Relaxed structures from a DFT study of CH2 adsorbed on bare monoclinic ZrO2(-111)

They can include metastable forms and reference structures, such as a clean host or a free molecule. Learned potentials proposed many of the starting structures, and made any amorphous part.

A slab (CH2O72Zr36), relaxed in r2SCAN+rVV10 with the first 36 atoms held:
111
Lattice="11.9703 0 0 -4.9808 11.1149 0 0 0 26" pbc="T T F"
O 8.003 3.232 5
O 2.352 6.937 5
O -3.298 10.642 5
O 10.682 0.442 5.446
O 5.032 4.147 5.446
O -0.619 7.852 5.446
O 4.436 0.532 5.537
O -1.214 4.237 5.537
O 5.106 7.942 5.537
O 8.232 0.659 5.926
Zr 9.528 2.347 5.899
O 2.582 4.364 5.926
Zr 3.877 6.052 5.899
O -3.069 8.069 5.926
Zr -1.773 9.757 5.899
O 1.8 2.027 6.142
O 8.12 5.732 6.142
O 2.47 9.437 6.142
Zr 3.832 2.599 6.155
Zr -1.819 6.304 6.155
Zr 4.501 10.009 6.155
Zr 6.307 0.128 6.431
Zr 0.589 0.353 6.428
Zr 0.657 3.833 6.431
Zr 6.909 4.058 6.428
Zr 6.976 7.538 6.431
Zr 1.258 7.763 6.428
O 5.876 2.143 6.948
O 0.226 5.848 6.948
O 6.546 9.553 6.948
O -0.562 2.257 7.149
O 5.758 5.962 7.149
O 0.108 9.667 7.149
O 8.593 3.098 7.498
O 2.943 6.803 7.498
O -2.708 10.508 7.498
O 3.769 2.936 8.141
O -1.878 6.651 8.138
O 4.447 10.362 8.137
O 6.688 0.213 8.517
O 1.041 3.92 8.511
O 7.362 7.624 8.511
O 0.242 0.301 8.736
O 6.558 4.005 8.733
O 0.912 7.714 8.741
Zr -0.11 5.775 9.049
Zr 6.211 9.478 9.049
Zr 5.541 2.068 9.05
O -1.397 4.178 9.217
O 4.926 7.879 9.214
O 4.26 0.468 9.265
Zr -0.277 2.288 9.289
Zr 6.042 5.991 9.289
Zr 0.392 9.699 9.323
Zr 8.617 3.606 9.516
Zr 2.968 7.306 9.503
Zr -2.685 11.011 9.523
O 9.739 1.721 9.595
O 4.082 5.427 9.59
O -1.573 9.132 9.59
Zr 8.452 0.127 9.754
Zr 2.795 3.83 9.759
Zr -2.853 7.534 9.756
O 1.776 1.887 10.074
O 8.093 5.589 10.067
O 2.479 9.296 10.057
O 7.298 1.979 10.294
O 1.643 5.688 10.297
O -4.004 9.39 10.299
O 4.571 2.967 10.663
O -1.078 6.667 10.665
O 5.241 10.36 10.666
O -0.272 2.771 11.315
O 6.044 6.466 11.317
O 0.425 10.07 11.355
O 8.89 3.635 11.66
O 3.218 7.36 11.658
O -2.42 11.053 11.686
O 2.452 3.759 11.85
O -3.212 7.438 11.844
O 8.106 0.035 11.851
Zr 2.116 9.198 12.332
Zr 1.41 1.838 12.382
Zr 7.677 2.051 12.374
Zr 7.745 5.532 12.381
Zr 2.019 5.765 12.381
Zr -3.622 9.457 12.379
Zr 4.503 3.302 12.645
O 0.213 0.154 12.691
O 6.541 3.852 12.703
Zr -1.153 7 12.65
Zr 5.176 10.698 12.651
O 5.744 1.505 12.839
O 0.093 5.221 12.843
O 0.899 7.566 12.772
Zr -1.202 3.546 12.909
Zr 5.131 7.245 12.916
O 6.426 8.928 12.869
Zr -0.584 11.008 12.948
O -1.751 9.017 13.232
O 9.538 1.65 13.274
O 3.291 1.788 13.347
O 3.894 5.368 13.266
O 3.989 9.142 13.348
O -2.349 5.453 13.365
O 0.321 2.668 13.812
O 6.655 6.368 13.812
O 1.184 10.081 13.903
C 0.271 10.465 14.933
H -0.078 9.594 15.49
H 5.707 0.099 15.584

A slab (CH2O72Zr36), relaxed in r2SCAN+rVV10 with the first 36 atoms held:
111
Lattice="11.9703 0 0 -4.9808 11.1149 0 0 0 26" pbc="T T F"
O 8.003 3.232 5
O 2.352 6.937 5
O -3.298 10.642 5
O 10.682 0.442 5.446
O 5.032 4.147 5.446
O -0.619 7.852 5.446
O 4.436 0.532 5.537
O -1.214 4.237 5.537
O 5.106 7.942 5.537
O 8.232 0.659 5.926
Zr 9.528 2.347 5.899
O 2.582 4.364 5.926
Zr 3.877 6.052 5.899
O -3.069 8.069 5.926
Zr -1.773 9.757 5.899
O 1.8 2.027 6.142
O 8.12 5.732 6.142
O 2.47 9.437 6.142
Zr 3.832 2.599 6.155
Zr -1.819 6.304 6.155
Zr 4.501 10.009 6.155
Zr 6.307 0.128 6.431
Zr 0.589 0.353 6.428
Zr 0.657 3.833 6.431
Zr 6.909 4.058 6.428
Zr 6.976 7.538 6.431
Zr 1.258 7.763 6.428
O 5.876 2.143 6.948
O 0.226 5.848 6.948
O 6.546 9.553 6.948
O -0.562 2.257 7.149
O 5.758 5.962 7.149
O 0.108 9.667 7.149
O 8.593 3.098 7.498
O 2.943 6.803 7.498
O -2.708 10.508 7.498
O 3.764 2.963 8.142
O -1.877 6.657 8.137
O 4.453 10.379 8.133
O 6.694 0.215 8.508
O 1.053 3.919 8.518
O 7.36 7.621 8.508
O 0.255 0.318 8.745
O 6.563 4.013 8.733
O 0.908 7.705 8.746
Zr -0.106 5.764 9.048
Zr 6.213 9.481 9.044
Zr 5.531 2.077 9.053
O 4.25 0.464 9.19
O -1.403 4.176 9.183
O 4.918 7.891 9.198
Zr -0.268 2.304 9.293
Zr 6.038 5.997 9.291
Zr 0.391 9.7 9.285
Zr 8.616 3.613 9.515
Zr 2.966 7.312 9.514
Zr -2.677 11.023 9.52
O 9.752 1.726 9.62
O 4.085 5.438 9.601
O -1.562 9.121 9.604
Zr 8.45 0.133 9.74
Zr -2.856 7.529 9.749
Zr 2.829 3.829 9.811
O 1.788 1.907 10.122
O 8.081 5.596 10.084
O 2.455 9.308 10.052
O 7.303 1.982 10.292
O 1.639 5.671 10.316
O -4.012 9.381 10.288
O 4.566 2.932 10.652
O -1.117 6.613 10.67
O 5.237 10.349 10.665
O -0.228 2.87 11.31
O 6.035 6.509 11.317
O 0.427 10.213 11.306
O 8.92 3.638 11.649
O -2.383 11.006 11.628
O 3.25 7.365 11.655
O 8.125 0.058 11.843
O -3.208 7.468 11.86
O 2.562 3.817 11.98
Zr 1.445 1.864 12.395
Zr 7.714 2.057 12.368
Zr 7.704 5.544 12.385
Zr 1.955 5.825 12.392
Zr 2.118 9.256 12.352
Zr -3.616 9.487 12.358
O 0.233 0.203 12.612
Zr -1.189 7.007 12.645
O 0.835 7.603 12.553
Zr 5.189 10.755 12.636
Zr 4.585 3.085 12.744
O 6.562 3.826 12.671
O 5.823 1.433 12.946
Zr -1.197 3.568 12.905
O 0.078 5.274 12.943
Zr 5.129 7.37 12.905
O 6.445 9.003 12.927
Zr -0.529 10.862 12.931
O 9.577 1.671 13.267
O -1.759 9.055 13.289
O 3.99 9.219 13.348
O 3.309 1.58 13.374
O -2.383 5.455 13.359
O 3.701 5.839 13.618
O 0.336 2.679 13.807
O 6.602 6.382 13.8
O 1.015 9.989 13.813
C 4.04 4.628 14.397
H 3.167 4.366 15.008
H 4.854 4.9 15.075
